Relaxed point defects in Bi4O4Se3 (Amm2)

Each is one defect in a periodic cell, named by the atoms that it adds and removes. Nearby atoms may have rearranged, and its site needn't be the most stable one. Unless it was free, the lattice is the bulk crystal's, which may come from another functional.

N in place of one O atom (Bi20NO19Se15, charge -1), relaxed in r2SCAN:
55
Lattice="-8.3791 -1.9613 6.6411 -8.3791 -1.9613 -6.6411 8.3791 -7.8453 0" pbc="T T T"
Bi -4.197 -5.916 -6.396
O -4.187 -7.834 -5.114
O -4.201 -3.93 -5.142
Bi -1.95 -7.864 -4.139
Bi -6.46 -3.912 -4.133
Se 0.008 -5.865 -2.758
Se 0.026 -9.746 -2.693
Se -8.349 -5.913 -2.683
Se -5.39 -5.906 -1.969
Se -2.947 -5.929 -1.952
Se 2.962 -5.853 -1.97
Se -5.413 -9.817 -1.942
Se -2.965 -9.822 -1.943
Se -11.341 -5.886 -1.935
Se -2.955 -2.003 -1.936
Se -5.41 -1.941 -1.944
Bi 0.008 -7.851 0.012
Bi -8.379 -7.845 -0.009
Bi -8.382 -3.915 0.004
Bi -0.013 -3.919 0.017
Bi 0.002 -0.009 0.005
Bi 4.185 -7.916 0.243
Bi -4.181 -7.817 0.244
Bi -4.187 -3.857 0.242
Bi -12.567 -3.924 0.254
O -8.361 -9.805 1.104
O -0.032 -9.8 1.094
O -10.402 -7.862 1.121
O -6.36 -7.831 1.118
O -2.014 -7.847 1.149
O 1.999 -7.847 1.13
O 6.391 -7.848 1.123
O -8.397 -5.88 1.103
O -0.001 -5.882 1.123
O -14.74 -3.923 1.144
O -10.401 -3.928 1.148
O -6.393 -3.924 1.117
O -2.004 -3.928 1.136
O 2.009 -3.927 1.148
O 0.031 -1.963 1.096
O -4.181 -9.8 1.496
O -4.191 -5.894 1.527
N -4.19 -1.962 1.553
Bi -6.438 -9.783 2.512
Bi -1.916 -9.826 2.513
Bi -10.317 -5.915 2.516
Bi -6.424 -5.872 2.5
Bi -1.943 -5.914 2.524
Bi 1.944 -5.862 2.525
Bi -2.071 -1.981 2.499
Bi -6.311 -1.948 2.501
Se -8.398 -3.972 3.943
Se -0.026 -7.797 3.957
Se -2.98 -7.814 4.68
Se -5.41 -3.901 4.68

N in place of one O atom (Bi20NO19Se15, charge +1), loosely relaxed in r2SCAN:
55
Lattice="-8.3791 -1.9613 6.6411 -8.3791 -1.9613 -6.6411 8.3791 -7.8453 0" pbc="T T T"
Bi -0.021 -9.78 -6.636
Bi -4.23 -5.879 -6.417
O -4.15 -7.807 -5.121
O -4.234 -3.925 -5.14
Bi -6.461 -3.876 -4.202
Bi -1.982 -7.833 -4.099
Se -8.408 -6.001 -2.797
Se -0.015 -9.793 -2.72
Se -0.07 -5.826 -2.706
Se -2.928 -9.844 -1.975
Se -2.924 -5.887 -1.931
Se 2.905 -5.858 -1.948
Se -5.459 -1.954 -1.945
Se -3.022 -1.995 -1.92
Se -5.384 -5.923 -1.765
Se -5.362 -9.709 -1.743
Bi 0.493 -7.773 -0.282
Bi -8.441 -7.814 0.024
Bi -8.484 -3.853 -0.024
Bi 0.001 -3.933 -0.008
Bi -4.427 -7.753 0.194
Bi -12.606 -3.887 0.237
Bi 4.267 -7.844 0.268
Bi -4.267 -3.888 0.301
O -1.105 -8.796 0.902
N 0.042 -9.703 0.982
O 0.093 -5.931 1.038
O -8.388 -9.772 1.117
O -10.42 -7.816 1.145
O -6.394 -7.813 1.145
O -8.42 -5.854 1.138
O -1.993 -3.946 1.114
O -6.48 -3.81 1.144
O 0.037 -1.947 1.099
O 2.174 -7.788 1.243
O 6.379 -7.835 1.154
O -14.759 -3.934 1.155
O -10.459 -3.924 1.171
O 2.035 -3.92 1.153
O -4.094 -1.941 1.515
O -4.251 -9.883 1.595
O -4.344 -5.748 1.553
Bi -6.469 -9.79 2.524
Bi -10.364 -5.911 2.473
Bi 1.956 -5.852 2.506
Bi -6.479 -5.74 2.511
Bi -2.009 -1.965 2.492
Bi -1.839 -5.76 2.551
Bi -6.667 -1.873 2.56
Bi -2.182 -9.972 2.694
Se -0.028 -7.805 3.957
Se -8.41 -3.856 3.99
Se -2.96 -4.018 4.585
Se -3.03 -7.873 4.658
Se -5.378 -3.912 4.715

N in place of one O atom (Bi20NO19Se15, atomic moments summing to 0.7 μB), loosely relaxed in r2SCAN:
55
Lattice="-8.3791 -1.9613 6.6411 -8.3791 -1.9613 -6.6411 8.3791 -7.8453 0" pbc="T T T"
Bi -0.012 -9.801 -6.621
Bi -4.221 -5.876 -6.399
O -4.136 -7.803 -5.103
O -4.211 -3.931 -5.123
Bi -1.972 -7.832 -4.095
Bi -6.477 -3.912 -4.146
Se -8.397 -5.964 -2.775
Se -0.038 -9.783 -2.718
Se -0.031 -5.83 -2.716
Se -2.969 -9.826 -1.973
Se 2.926 -5.856 -1.95
Se -2.922 -5.891 -1.906
Se -3.044 -1.97 -1.946
Se -5.485 -1.922 -1.931
Se -5.402 -9.704 -1.757
Se -5.386 -5.882 -1.842
Bi 0.524 -7.777 -0.288
Bi -8.397 -7.804 0.017
Bi -8.472 -3.858 -0.037
Bi -0.013 -3.944 0.012
Bi -12.611 -3.917 0.206
Bi 4.273 -7.831 0.294
Bi -4.301 -7.738 0.256
Bi -4.284 -3.862 0.266
O -1.08 -8.824 0.882
N 0.089 -9.712 0.955
O 0.078 -5.945 1.046
O -8.376 -9.766 1.106
O -10.401 -7.802 1.132
O -8.407 -5.853 1.137
O -2.017 -3.972 1.106
O -6.475 -3.816 1.141
O 0.007 -1.965 1.115
O -6.353 -7.797 1.168
O 6.384 -7.842 1.176
O -14.763 -3.94 1.153
O -10.448 -3.917 1.163
O 2.025 -3.922 1.169
O 2.185 -7.781 1.263
O -4.363 -5.711 1.542
O -4.101 -1.941 1.517
O -4.241 -9.87 1.563
Bi -1.946 -5.906 2.438
Bi -6.459 -9.781 2.488
Bi -10.361 -5.901 2.467
Bi -6.481 -5.745 2.506
Bi -2.006 -2.011 2.514
Bi 1.914 -5.84 2.553
Bi -6.65 -1.864 2.576
Bi -2.197 -9.92 2.66
Se -0.041 -7.804 3.927
Se -8.439 -3.851 4.006
Se -2.998 -4.016 4.597
Se -3.007 -7.866 4.681
Se -5.428 -3.928 4.75
